Relaxed point defects in Ta3Ru8Sn5 (Cm)

Each is one defect in a periodic cell, named by the atoms that it adds and removes. Nearby atoms may have rearranged, and its site needn't be the most stable one. Unless it was free, the lattice is the bulk crystal's, which may come from another functional.

One Ru vacancy (Ru23Sn15Ta9), relaxed in r2SCAN:
47
Lattice="0 -9.5489 0 0.9824 -3.183 -8.9581 9.2897 4.7744 -0.0015" pbc="T T T"
Ta 10.263 -4.778 -8.954
Ta 10.269 -1.589 -8.957
Ta 0.996 -3.183 -8.949
Ru 3.156 -11.141 -8.809
Ru 3.128 -7.958 -8.82
Ru 3.154 -4.774 -8.805
Sn 5.507 -9.575 -8.523
Sn 5.499 -6.349 -8.505
Sn 5.541 -3.182 -8.507
Sn 7.783 -1.591 -6.953
Sn 7.858 -7.958 -6.915
Sn 7.782 -4.775 -6.948
Ru 0.828 -11.122 -6.716
Ru 0.825 -7.957 -6.719
Ru 0.83 -4.793 -6.713
Sn 3.052 -9.491 -6.49
Sn 3.052 -6.424 -6.487
Sn 2.999 -3.182 -6.484
Ru 5.106 -4.808 -6.287
Ru 5.107 -1.558 -6.303
Ru 7.738 -6.348 -4.703
Ru 7.756 -3.185 -4.682
Ru 7.732 -0.016 -4.72
Ta 0.508 -9.547 -4.482
Ta 0.502 -6.367 -4.485
Ta 0.51 -3.183 -4.485
Ru 2.646 -7.957 -4.176
Ru 2.66 -4.779 -4.167
Ru 2.653 -1.587 -4.172
Sn 5.037 0.001 -4.05
Sn 5.035 -6.368 -4.042
Sn 5.048 -3.181 -4.02
Sn 7.299 -4.773 -2.473
Sn 7.298 -1.594 -2.469
Sn 7.314 1.593 -2.494
Ru 0.336 -4.776 -2.261
Ru 0.335 -7.955 -2.23
Ru 0.346 -1.592 -2.241
Ta 2.55 -6.364 -2.004
Ta 2.555 -3.185 -2.008
Ta 2.56 -0.001 -2
Ru 4.605 -4.773 -1.775
Ru 4.606 -1.597 -1.797
Ru 4.609 1.594 -1.836
Ru 7.235 -3.214 -0.199
Ru 7.255 0.005 -0.237
Ru 7.245 3.206 -0.218
